Relaxed structures: P3221 SiO2(10-10) on Pnnm FeSe2(010)

2 cells of SiO2(10-10) on 3 of FeSe2(010), with [1-210] along [100]; the film is strained by −0.5% and −2.1% in the plane and +0.7% along its normal. The learned potential PET-MAD placed the film on the substrate, for up to three pairs of terminations. DFT then relaxed up to 6 Å on each side of the interface, with the rest of the substrate held and the rest of the film rigid, and the same atoms of each slab alone.

The interface (24 Fe, 60 O, 48 Se and 30 Si atoms), relaxed in r2SCAN+rVV10:
162
Lattice="0 4.7704 0 -10.7149 0 0 0 0 57.6" pbc="T T F"
Se -7.144 3.744 7.138
Se -3.573 3.744 7.138
Se -0.001 3.744 7.138
Fe -8.931 2.478 8.039
Fe -5.359 2.478 8.039
Fe -1.788 2.478 8.039
Se -7.145 1.02 8.615
Se -3.573 1.02 8.615
Se -0.001 1.02 8.615
Se -8.931 3.416 10.047
Se -5.359 3.416 10.047
Se -1.788 3.416 10.047
Fe -7.145 4.764 10.8
Fe -3.573 4.764 10.8
Fe -0.001 4.764 10.8
Se -8.931 1.367 11.548
Se -5.359 1.367 11.548
Se -1.788 1.367 11.548
Se -7.143 3.752 12.917
Se -3.572 3.752 12.917
Se 0 3.752 12.917
Fe -8.929 2.385 13.667
Fe -5.357 2.385 13.667
Fe -1.786 2.385 13.667
Se -7.143 1.018 14.417
Se -3.572 1.018 14.417
Se 0 1.018 14.417
Se -8.929 3.403 15.789
Se -5.357 3.403 15.789
Se -1.786 3.403 15.789
Fe -7.143 0 16.539
Fe -3.572 0 16.539
Fe 0 0 16.539
Se -8.929 1.367 17.29
Se -5.357 1.367 17.29
Se -1.786 1.367 17.29
Se -7.143 3.752 18.662
Se -3.572 3.752 18.662
Se 0 3.752 18.662
Fe -8.929 2.385 19.412
Fe -5.357 2.385 19.412
Fe -1.786 2.385 19.412
Se -7.143 1.018 20.162
Se -3.572 1.018 20.162
Se 0 1.018 20.162
Se -8.929 3.403 21.534
Se -5.357 3.403 21.534
Se -1.786 3.403 21.534
Fe -7.143 0 22.284
Fe -3.572 0 22.284
Fe 0 0 22.284
Se -8.929 1.367 23.035
Se -5.357 1.367 23.035
Se -1.786 1.367 23.035
Se -10.711 3.741 24.375
Se -7.13 3.76 24.417
Se -3.581 3.759 24.423
Fe -8.925 2.378 25.127
Fe -5.348 2.384 25.196
Fe -1.792 2.389 25.15
Se -10.696 1.026 25.847
Se -7.139 1.02 25.92
Se -3.586 1.019 25.954
Se -8.947 3.372 27.248
Se -1.744 3.462 27.214
Se -5.326 3.406 27.374
Fe -10.674 0.06 27.887
Fe -7.187 4.761 27.997
Fe -3.472 4.745 28.091
Se -1.667 1.451 28.71
Se -8.984 1.369 28.751
Se -5.499 1.378 28.929
O -7.502 3.81 29.667
O -3.036 3.933 29.854
Si -6.609 2.813 30.486
Si -1.915 3.017 30.46
O -0.499 3.743 30.859
O -5.396 3.596 31.196
O -7.393 1.881 31.563
O -2.275 2.054 31.704
O -9.847 0.9 32.016
Si -10.517 4.228 32.259
O -4.588 1.051 32.406
Si -8.65 1.83 32.585
Si -5.056 4.293 32.59
O -9.311 3.285 32.758
Si -3.358 1.974 32.898
O -3.86 3.456 33.285
O -0.941 4.273 33.419
O -6.372 4.219 33.513
O -8.125 1.32 34.034
O -2.682 1.354 34.206
Si -6.946 0.408 34.668
Si -1.505 0.359 34.67
O -5.742 1.326 35.243
O -0.299 1.268 35.239
O -7.49 4.216 35.842
O -2.132 4.216 35.842
O -9.904 3.335 36.417
O -4.546 3.335 36.417
Si -10.476 1.848 36.637
Si -5.119 1.848 36.637
Si -8.67 4.234 36.945
Si -3.312 4.234 36.945
O -9.244 0.949 37.167
O -3.886 0.949 37.167
O -6.297 1.832 37.742
O -0.939 1.832 37.742
O -8.083 3.689 38.342
O -2.725 3.689 38.342
Si -6.894 2.758 38.915
Si -1.537 2.758 38.915
O -5.706 3.689 39.489
O -0.348 3.689 39.489
O -7.49 1.831 40.09
O -2.132 1.831 40.09
O -9.904 0.95 40.665
O -4.546 0.95 40.665
Si -10.476 4.234 40.886
Si -5.119 4.234 40.886
Si -8.67 1.848 41.194
Si -3.312 1.848 41.194
O -9.244 3.334 41.415
O -3.886 3.334 41.415
O -6.297 4.217 41.99
O -0.939 4.217 41.99
O -8.083 1.304 42.591
O -2.725 1.304 42.591
Si -6.894 0.373 43.164
Si -1.537 0.373 43.164
O -5.706 1.304 43.738
O -0.348 1.304 43.738
O -7.49 4.216 44.339
O -2.132 4.216 44.339
O -9.904 3.335 44.914
O -4.546 3.335 44.914
Si -10.476 1.848 45.134
Si -5.119 1.848 45.134
Si -8.662 4.238 45.443
Si -3.305 4.238 45.443
O -9.249 0.95 45.683
O -3.892 0.95 45.683
O -6.333 1.793 46.21
O -0.976 1.793 46.21
O -8.01 3.736 46.826
O -2.652 3.736 46.826
Si -6.902 2.721 47.405
Si -1.544 2.721 47.405
O -5.621 3.365 48.113
O -0.264 3.365 48.113
O -7.684 1.821 48.517
O -2.327 1.821 48.517
O -9.382 0.046 49.391
O -4.024 0.046 49.391
Si -8.852 1.492 49.503
Si -3.494 1.492 49.503
Si -10.685 3.829 49.687
Si -5.327 3.829 49.687
O -9.748 2.526 50.265
O -4.391 2.526 50.265
O -6.543 4.357 50.46
O -1.186 4.357 50.46

The strained slab of P3221 SiO2(10-10) alone (60 O and 30 Si atoms), relaxed in r2SCAN+rVV10:
90
Lattice="0 4.7704 0 -10.7149 0 0 0 0 34.56" pbc="T T F"
O -8.117 3.667 7.087
O -2.76 3.666 7.085
Si -7.136 3.082 8.071
Si -1.779 3.082 8.07
O -5.709 3.675 8.499
O -0.352 3.675 8.499
O -7.451 1.857 9.088
O -2.093 1.857 9.088
O -9.892 0.948 9.681
O -4.534 0.949 9.681
Si -10.443 4.224 9.88
Si -5.085 4.224 9.88
Si -8.649 1.834 10.186
Si -3.292 1.834 10.186
O -9.193 3.338 10.394
O -3.835 3.338 10.394
O -6.257 4.196 11.003
O -0.9 4.196 11.003
O -8.054 1.289 11.579
O -2.696 1.29 11.579
Si -6.865 0.366 12.165
Si -1.508 0.366 12.165
O -5.685 1.308 12.742
O -0.328 1.308 12.742
O -7.476 4.225 13.345
O -2.119 4.225 13.345
O -9.89 3.345 13.92
O -4.533 3.345 13.92
Si -10.463 1.858 14.14
Si -5.105 1.858 14.14
Si -8.656 4.243 14.448
Si -3.298 4.243 14.448
O -9.23 0.959 14.67
O -3.873 0.959 14.67
O -6.283 1.841 15.245
O -0.925 1.841 15.245
O -8.069 3.699 15.845
O -2.712 3.699 15.845
Si -6.88 2.767 16.418
Si -1.523 2.767 16.418
O -5.692 3.698 16.992
O -0.335 3.698 16.992
O -7.476 1.84 17.593
O -2.119 1.84 17.593
O -9.89 0.96 18.168
O -4.533 0.96 18.168
Si -10.463 4.243 18.388
Si -5.105 4.243 18.388
Si -8.656 1.858 18.697
Si -3.298 1.858 18.697
O -9.23 3.344 18.918
O -3.873 3.344 18.918
O -6.283 4.226 19.493
O -0.925 4.226 19.493
O -8.069 1.314 20.093
O -2.712 1.314 20.093
Si -6.88 0.382 20.667
Si -1.523 0.382 20.667
O -5.692 1.313 21.241
O -0.335 1.313 21.241
O -7.476 4.225 21.842
O -2.119 4.225 21.842
O -9.89 3.345 22.416
O -4.533 3.345 22.416
Si -10.463 1.858 22.637
Si -5.105 1.858 22.637
Si -8.649 4.247 22.946
Si -3.291 4.247 22.946
O -9.236 0.96 23.186
O -3.878 0.96 23.186
O -6.32 1.802 23.713
O -0.962 1.802 23.713
O -7.996 3.745 24.329
O -2.639 3.745 24.329
Si -6.888 2.731 24.908
Si -1.53 2.731 24.908
O -5.607 3.374 25.616
O -0.25 3.374 25.616
O -7.67 1.83 26.019
O -2.313 1.83 26.019
O -9.368 0.055 26.893
O -4.011 0.055 26.893
Si -8.838 1.502 27.006
Si -3.48 1.502 27.006
Si -10.671 3.838 27.19
Si -5.314 3.838 27.19
O -9.735 2.536 27.768
O -4.377 2.536 27.768
O -6.529 4.366 27.963
O -1.172 4.366 27.963

The interface (24 Fe, 60 O, 48 Se and 30 Si atoms), relaxed in r2SCAN+rVV10:
162
Lattice="0 4.7704 0 -10.7149 0 0 0 0 57.6" pbc="T T F"
Se -7.144 3.744 6.655
Se -3.573 3.744 6.655
Se -0.001 3.744 6.655
Fe -8.931 2.478 7.556
Fe -5.359 2.478 7.556
Fe -1.788 2.478 7.556
Se -7.145 1.02 8.132
Se -3.573 1.02 8.132
Se -0.001 1.02 8.132
Se -8.931 3.416 9.565
Se -5.359 3.416 9.565
Se -1.788 3.416 9.565
Fe -7.145 4.764 10.318
Fe -3.573 4.764 10.318
Fe -0.001 4.764 10.318
Se -8.931 1.367 11.066
Se -5.359 1.367 11.066
Se -1.788 1.367 11.066
Se -7.143 3.752 12.434
Se -3.572 3.752 12.434
Se 0 3.752 12.434
Fe -8.929 2.385 13.184
Fe -5.357 2.385 13.184
Fe -1.786 2.385 13.184
Se -7.143 1.018 13.935
Se -3.572 1.018 13.935
Se 0 1.018 13.935
Se -8.929 3.403 15.307
Se -5.357 3.403 15.307
Se -1.786 3.403 15.307
Fe -7.143 0 16.057
Fe -3.572 0 16.057
Fe 0 0 16.057
Se -8.929 1.367 16.807
Se -5.357 1.367 16.807
Se -1.786 1.367 16.807
Se -7.143 3.752 18.179
Se -3.572 3.752 18.179
Se 0 3.752 18.179
Fe -8.929 2.385 18.929
Fe -5.357 2.385 18.929
Fe -1.786 2.385 18.929
Se -7.143 1.018 19.68
Se -3.572 1.018 19.68
Se 0 1.018 19.68
Se -8.929 3.403 21.052
Se -5.357 3.403 21.052
Se -1.786 3.403 21.052
Fe -7.143 0 21.802
Fe -3.572 0 21.802
Fe 0 0 21.802
Se -8.929 1.367 22.552
Se -5.357 1.367 22.552
Se -1.786 1.367 22.552
Se -7.149 3.746 23.892
Se -3.551 3.749 23.914
Se -0.006 3.763 23.962
Fe -5.351 2.385 24.611
Fe -8.934 2.388 24.704
Fe -1.777 2.384 24.726
Se -7.134 1.038 25.357
Se -3.56 1.008 25.409
Se -0.006 1.019 25.499
Se -5.377 3.413 26.693
Se -8.888 3.461 26.817
Se -1.813 3.428 26.916
Fe -7.099 0.07 27.38
Fe -3.665 0.023 27.496
Fe -10.681 4.747 27.643
Se -5.337 1.489 28.127
Se -1.91 1.292 28.331
Se -8.735 1.411 28.334
O -10.228 4.077 29.422
O -4.431 4.237 29.382
O -6.924 3.339 29.987
Si -7.533 1.888 30.344
Si -5.589 4.225 30.465
Si -2.033 1.97 30.558
O -1.78 3.548 30.567
Si -0.355 4.333 30.74
O -6.367 0.873 30.786
O -0.779 1.108 31.094
O -3.362 1.716 31.434
O -8.675 1.85 31.465
O -5.106 3.653 31.91
O -10.382 3.789 32.094
Si -3.964 2.727 32.572
Si -9.269 2.778 32.646
O -2.784 3.639 33.206
O -8.049 3.667 33.202
O -9.889 1.839 33.798
O -4.582 1.815 33.751
O -1.593 0.935 34.359
O -6.969 0.958 34.391
Si -7.514 4.234 34.602
Si -2.174 4.217 34.58
Si -5.718 1.842 34.897
Si -0.361 1.842 34.897
O -6.293 3.328 35.118
O -0.935 3.328 35.118
O -8.703 4.21 35.693
O -3.345 4.21 35.693
O -10.489 1.298 36.294
O -5.131 1.298 36.294
Si -9.3 0.366 36.867
Si -3.943 0.366 36.867
O -8.112 1.297 37.441
O -2.754 1.297 37.441
O -9.896 4.209 38.042
O -4.538 4.209 38.042
O -6.952 3.329 38.617
O -1.595 3.329 38.617
Si -7.525 1.842 38.837
Si -2.167 1.842 38.837
Si -5.718 4.227 39.145
Si -0.361 4.227 39.145
O -6.293 0.943 39.367
O -0.935 0.943 39.367
O -8.703 1.825 39.941
O -3.345 1.825 39.941
O -10.489 3.683 40.542
O -5.131 3.683 40.542
Si -9.3 2.751 41.115
Si -3.943 2.751 41.115
O -8.112 3.682 41.689
O -2.754 3.682 41.689
O -9.896 1.824 42.29
O -4.538 1.824 42.29
O -6.952 0.944 42.865
O -1.595 0.944 42.865
Si -7.525 4.227 43.085
Si -2.167 4.227 43.085
Si -5.718 1.842 43.393
Si -0.361 1.842 43.393
O -6.293 3.328 43.615
O -0.935 3.328 43.615
O -8.703 4.21 44.19
O -3.345 4.21 44.19
O -10.496 1.295 44.793
O -5.139 1.295 44.793
Si -9.317 0.352 45.362
Si -3.959 0.352 45.362
O -8.139 1.274 45.976
O -2.782 1.274 45.976
O -9.927 4.18 46.521
O -4.57 4.18 46.521
O -6.997 3.325 47.148
O -1.639 3.325 47.148
Si -7.542 1.825 47.361
Si -2.185 1.825 47.361
Si -5.737 4.212 47.634
Si -0.379 4.212 47.634
O -6.297 0.931 47.871
O -0.94 0.931 47.871
O -8.716 1.838 48.484
O -3.359 1.838 48.484
O -10.493 3.659 49.027
O -5.135 3.659 49.027
Si -9.221 2.877 49.617
Si -3.863 2.877 49.617
O -8.569 3.135 50.949
O -3.211 3.135 50.949

The strained slab of P3221 SiO2(10-10) alone (60 O and 30 Si atoms), relaxed in r2SCAN+rVV10:
90
Lattice="0 4.7704 0 -10.7149 0 0 0 0 35.84" pbc="T T F"
O -4.743 3.616 7.056
O -0.752 3.236 7.64
O -6.819 1.876 7.712
O -8.969 4.711 7.678
Si -5.715 3.108 8.109
Si -10.365 4.273 8.283
Si -7.609 0.69 8.408
O -0.435 0.786 8.799
O -6.758 4.207 8.847
Si -1.048 2.239 8.9
O -4.988 2.635 9.563
O -8.373 1.378 9.707
O -2.416 2.052 9.662
O -10.345 3.184 9.68
Si -3.753 2.579 10.533
Si -9.073 2.464 10.602
O -8.168 3.634 11.197
O -2.943 3.857 11.175
O -9.893 1.728 11.76
O -4.399 1.809 11.849
O -6.935 0.937 12.314
O -1.569 0.941 12.332
Si -2.183 4.236 12.542
Si -7.509 4.218 12.553
Si -5.7 1.839 12.862
Si -0.342 1.839 12.862
O -6.274 3.325 13.083
O -0.917 3.325 13.083
O -8.684 4.208 13.658
O -3.327 4.208 13.658
O -10.471 1.295 14.259
O -5.113 1.295 14.259
Si -9.282 0.363 14.832
Si -3.925 0.363 14.832
O -8.094 1.294 15.406
O -2.736 1.294 15.406
O -9.878 4.207 16.007
O -4.52 4.207 16.007
O -6.934 3.326 16.582
O -1.577 3.326 16.582
Si -7.506 1.839 16.802
Si -2.149 1.839 16.802
Si -5.7 4.224 17.11
Si -0.342 4.224 17.11
O -6.274 0.94 17.332
O -0.917 0.94 17.332
O -8.684 1.822 17.907
O -3.327 1.822 17.907
O -10.471 3.68 18.507
O -5.113 3.68 18.507
Si -9.282 2.749 19.08
Si -3.925 2.749 19.08
O -8.094 3.68 19.654
O -2.736 3.68 19.654
O -9.878 1.821 20.255
O -4.52 1.821 20.255
O -6.934 0.941 20.83
O -1.577 0.941 20.83
Si -7.506 4.224 21.05
Si -2.149 4.224 21.05
Si -5.7 1.839 21.359
Si -0.342 1.839 21.359
O -6.274 3.325 21.58
O -0.917 3.325 21.58
O -8.684 4.208 22.155
O -3.327 4.208 22.155
O -10.478 1.292 22.758
O -5.12 1.292 22.758
Si -9.298 0.349 23.328
Si -3.941 0.349 23.328
O -8.121 1.272 23.941
O -2.764 1.272 23.941
O -9.909 4.177 24.486
O -4.551 4.177 24.486
O -6.978 3.323 25.113
O -1.621 3.323 25.113
Si -7.524 1.822 25.326
Si -2.166 1.822 25.326
Si -5.719 4.209 25.599
Si -0.361 4.209 25.599
O -6.279 0.929 25.836
O -0.922 0.929 25.836
O -8.698 1.835 26.45
O -3.34 1.835 26.45
O -10.474 3.656 26.993
O -5.117 3.656 26.993
Si -9.203 2.874 27.583
Si -3.845 2.874 27.583
O -8.55 3.132 28.914
O -3.193 3.132 28.914
